Relaxed surfaces of Co2MnGe (Fm-3m)

Miller indices refer to the conventional cell with roughly a = 5.7 Å. A slab's termination, or an adsorbate's site, needn't be the most stable one. Unless it was free, the lattice is the bulk crystal's, which may come from another functional.

A (331) slab (32 Co, 16 Ge and 16 Mn atoms, net moment 92.4 μB), relaxed in r2SCAN:
64
Lattice="4.0201 0 0 0 17.5232 0 0 0 24.7144" pbc="T T F"
Mn 0 0.049 7.15
Co 2.01 16.09 7.515
Co 0 7.282 7.607
Ge 2.01 5.899 7.766
Ge 0 14.761 7.794
Co 2.01 13.447 8.077
Co 0 4.665 8.155
Mn 2.01 3.223 8.356
Mn 0 11.993 8.405
Co 0 1.867 8.822
Co 2.01 10.563 8.755
Ge 2.01 0.486 9.065
Ge 0 9.249 9.088
Co 2.01 7.85 9.278
Co 0 16.628 9.423
Mn 0 6.447 9.832
Mn 2.01 15.23 9.763
Co 2.01 5.06 10.096
Co 0 13.845 10.067
Ge 2.01 12.451 10.344
Ge 0 3.704 10.416
Co 2.01 2.31 10.715
Co 0 11.077 10.714
Mn 2.01 9.674 11.021
Mn 0 0.929 11.068
Co 0 8.315 11.391
Co 2.01 17.075 11.376
Ge 2.01 6.915 11.693
Ge 0 15.678 11.708
Co 2.01 14.291 12.024
Co 0 5.528 12.08
Mn 0 12.919 12.339
Mn 2.01 4.143 12.375
Co 2.01 11.534 12.634
Co 0 2.771 12.691
Ge 2.01 1.384 13.007
Ge 0 10.147 13.021
Co 2.01 8.747 13.324
Co 0 17.511 13.339
Mn 2.01 16.133 13.646
Mn 0 7.388 13.693
Co 2.01 5.985 14
Co 0 14.752 14
Ge 2.01 13.358 14.298
Ge 0 4.611 14.37
Co 2.01 3.217 14.648
Co 0 12.002 14.618
Mn 2.01 10.615 14.882
Mn 0 1.832 14.951
Co 2.01 0.434 15.291
Co 0 9.213 15.436
Ge 2.01 7.813 15.626
Ge 0 16.577 15.649
Co 2.01 15.196 15.892
Co 0 6.499 15.959
Mn 2.01 5.069 16.31
Mn 0 13.839 16.358
Co 0 3.615 16.637
Co 2.01 12.397 16.56
Ge 2.01 2.301 16.92
Ge 0 11.163 16.948
Co 2.01 9.78 17.107
Co 0 0.973 17.2
Mn 2.01 17.013 17.564

A (111) slab (8 Co, 4 Ge and 4 Mn atoms, net moment 22.8 μB), relaxed in r2SCAN with the first 6 atoms held:
16
Lattice="4.0201 0 0 -2.0101 3.4815 0 0 0 26.589" pbc="T T F"
Co 2.01 1.161 11.243
Ge 0 0 12.064
Co 0 2.321 12.884
Mn 2.01 1.161 13.705
Co 0 0 14.525
Ge 0 2.321 15.346
Mn 0 0 7.063
Co 0 2.321 7.998
Ge 2.01 1.161 8.766
Co 0 0 9.578
Mn 0 2.321 10.43
Co 2.01 1.161 16.167
Mn 0 0 16.964
Co 0 2.321 17.948
Ge 2.01 1.161 18.641
Co 0 0 19.351

A (210) slab (36 Co, 18 Ge and 18 Mn atoms, net moment 105.7 μB), relaxed in r2SCAN:
72
Lattice="5.6853 0 0 0 12.7127 0 0 0 25.7214" pbc="T T F"
Co 1.435 2.209 7.184
Co 4.25 2.209 7.184
Mn 0 0.064 7.734
Mn 2.843 6.343 7.713
Ge 2.843 0.147 7.772
Ge 0 6.277 7.827
Co 1.377 4.344 8.313
Co 4.309 4.344 8.313
Co 1.494 10.862 8.378
Co 4.191 10.862 8.378
Mn 0 8.913 8.914
Ge 2.843 8.911 9.039
Mn 2.843 2.532 9.136
Ge 0 2.515 9.154
Co 1.437 6.994 9.628
Co 4.249 6.994 9.628
Co 1.417 0.626 9.712
Co 4.269 0.626 9.712
Mn 0 5.078 10.287
Ge 2.843 5.065 10.28
Ge 0 11.418 10.285
Mn 2.843 11.442 10.332
Co 1.41 9.531 10.926
Co 4.276 9.531 10.926
Co 1.424 3.18 10.993
Co 4.261 3.18 10.993
Mn 0 1.262 11.63
Ge 2.843 1.256 11.633
Ge 0 7.623 11.558
Mn 2.843 7.635 11.564
Co 1.424 5.719 12.194
Co 4.261 5.719 12.194
Co 1.416 12.072 12.242
Co 4.27 12.072 12.242
Ge 0 3.814 12.861
Mn 2.843 3.814 12.861
Mn 0 10.17 12.861
Ge 2.843 10.17 12.861
Co 1.424 1.908 13.527
Co 4.261 1.908 13.527
Co 1.416 8.268 13.479
Co 4.27 8.268 13.479
Mn 0 6.365 14.091
Ge 2.843 6.372 14.088
Ge 0 0.005 14.163
Mn 2.843 12.705 14.158
Co 1.424 4.447 14.728
Co 4.261 4.447 14.728
Co 1.41 10.809 14.795
Co 4.276 10.809 14.795
Mn 0 2.549 15.435
Ge 2.843 2.563 15.442
Ge 0 8.922 15.436
Mn 2.843 8.899 15.389
Co 1.417 7.001 16.009
Co 4.269 7.001 16.009
Co 1.437 0.634 16.093
Co 4.249 0.634 16.093
Ge 0 5.113 16.567
Mn 2.843 5.095 16.586
Ge 2.843 11.429 16.683
Mn 0 11.428 16.807
Co 1.494 9.478 17.344
Co 4.191 9.478 17.344
Co 1.377 3.283 17.409
Co 4.309 3.283 17.409
Ge 0 1.351 17.894
Ge 2.843 7.481 17.949
Mn 2.843 1.285 18.008
Mn 0 7.563 17.988
Co 1.435 5.419 18.538
Co 4.25 5.419 18.538
